Relaxed crystal structures

Rb3Po4O12 (Im-3m), relaxed in r2SCAN:
{"group": "Im-3m", "cell": {"a": 8.431}, "sites": [["Rb", "6b", 0, 0.5, 0.5], ["Po", "8c", 0.25, 0.25, 0.25], ["O", "24h", 0, 0.2549, 0.2549]]}

Ra3Bi4O12 (Im-3m), relaxed in r2SCAN:
{"group": "Im-3m", "cell": {"a": 8.626}, "sites": [["Ra", "6b", 0, 0.5, 0.5], ["Bi", "8c", 0.25, 0.25, 0.25], ["O", "24h", 0, 0.2597, 0.2597]]}

BaBi2O6 (P-31m), relaxed in r2SCAN:
{"group": "P-31m", "cell": {"a": 5.606, "c": 5.779}, "sites": [["Ba", "1a", 0, 0, 0], ["Bi", "2d", "1/3", "2/3", 0.5], ["O", "6k", 0.3805, 0, 0.295]]}

Ba3Bi4O12 (Pmm2), relaxed in r2SCAN:
{"group": "Pmm2", "cell": {"a": 8.552, "b": 6.038, "c": 6.041}, "sites": [["Ba", "1b", 0, 0.5, 0.5], ["Ba", "1c", 0.5, 0, 0.0015], ["Ba", "1d", 0.5, 0.5, 0.4972], ["Bi", "2e", 0.2452, 0, 0.5025], ["Bi", "2f", 0.2452, 0.5, 0.0007], ["O", "1a", 0, 0, 0.5229], ["O", "1c", 0.5, 0, 0.4785], ["O", "1b", 0, 0.5, 0.968], ["O", "1d", 0.5, 0.5, 0.0212], ["O", "4i", 0.2515, 0.2638, 0.2646], ["O", "4i", 0.2744, 0.2584, 0.7446]]}

Tl3Ta4O12 (R-3m), relaxed in r2SCAN:
{"group": "R-3m", "cell": {"a": 7.514, "c": 18.234}, "sites": [["Tl", "9e", 0.5, 0, 0], ["Ta", "3a", 0, 0, 0], ["Ta", "9d", 0.5, 0, 0.5], ["O", "18h", 0.8753, 0.1247, 0.062], ["O", "18h", 0.1224, 0.8776, 0.1886]]}

Na3Re4O12 (Im-3), relaxed in r2SCAN:
{"group": "Im-3", "cell": {"a": 7.614}, "sites": [["Na", "6b", 0, 0.5, 0.5], ["Re", "8c", 0.25, 0.25, 0.25], ["O", "24g", 0, 0.2656, 0.2378]]}

Ba3Bi4O12 (P4/mmm), relaxed in r2SCAN:
{"group": "P4/mmm", "cell": {"a": 8.559, "c": 4.275}, "sites": [["Ba", "1c", 0.5, 0.5, 0], ["Ba", "2f", 0, 0.5, 0], ["Bi", "4k", 0.2452, 0.2452, 0.5], ["O", "4j", 0.2619, 0.2619, 0], ["O", "4m", 0.28, 0, 0.5], ["O", "4o", 0.2534, 0.5, 0.5]]}

Ra3Bi4O12 (P4/mmm), relaxed in r2SCAN:
{"group": "P4/mmm", "cell": {"a": 8.63, "c": 4.311}, "sites": [["Ra", "1c", 0.5, 0.5, 0], ["Ra", "2f", 0, 0.5, 0], ["Bi", "4k", 0.2439, 0.2439, 0.5], ["O", "4j", 0.2596, 0.2596, 0], ["O", "4m", 0.2744, 0, 0.5], ["O", "4o", 0.2512, 0.5, 0.5]]}

Ra3Bi4O12 (Cmmm), relaxed in PBEsol:
{"group": "Cmmm", "cell": {"a": 8.611, "b": 17.227, "c": 4.299}, "sites": [["Ra", "2b", 0.5, 0, 0], ["Ra", "4i", 0, 0.2513, 0], ["Bi", "8q", 0.2442, 0.1222, 0.5], ["O", "8p", 0.2627, 0.1305, 0], ["O", "4h", 0.2772, 0, 0.5], ["O", "4j", 0, 0.1396, 0.5], ["O", "4j", 0, 0.3738, 0.5], ["O", "4f", 0.25, 0.25, 0.5]]}

Ra3Bi4O12 (P4/mmm), relaxed in PBEsol:
{"group": "P4/mmm", "cell": {"a": 4.276, "c": 17.529}, "sites": [["Ra", "2g", 0, 0, 0.244], ["Ra", "1b", 0, 0, 0.5], ["Bi", "2h", 0.5, 0.5, 0.1157], ["Bi", "2h", 0.5, 0.5, 0.3741], ["O", "1c", 0.5, 0.5, 0], ["O", "2h", 0.5, 0.5, 0.2549], ["O", "1d", 0.5, 0.5, 0.5], ["O", "4i", 0, 0.5, 0.1405], ["O", "4i", 0, 0.5, 0.3814]]}

Ba3Bi4O12 (P4/mmm), relaxed in PBE0:
{"group": "P4/mmm", "cell": {"a": 8.517, "c": 4.255}, "sites": [["Ba", "1c", 0.5, 0.5, 0], ["Ba", "2f", 0, 0.5, 0], ["Bi", "4k", 0.2451, 0.2451, 0.5], ["O", "4j", 0.2607, 0.2607, 0], ["O", "4m", 0.277, 0, 0.5], ["O", "4o", 0.2525, 0.5, 0.5]]}

K3Te4O12 (P4/mmm), relaxed in r2SCAN:
{"group": "P4/mmm", "cell": {"a": 8.016, "c": 4.004}, "sites": [["K", "1c", 0.5, 0.5, 0], ["K", "2f", 0, 0.5, 0], ["Te", "4k", 0.2458, 0.2458, 0.5], ["O", "4j", 0.2522, 0.2522, 0], ["O", "4m", 0.257, 0, 0.5], ["O", "4o", 0.2489, 0.5, 0.5]]}
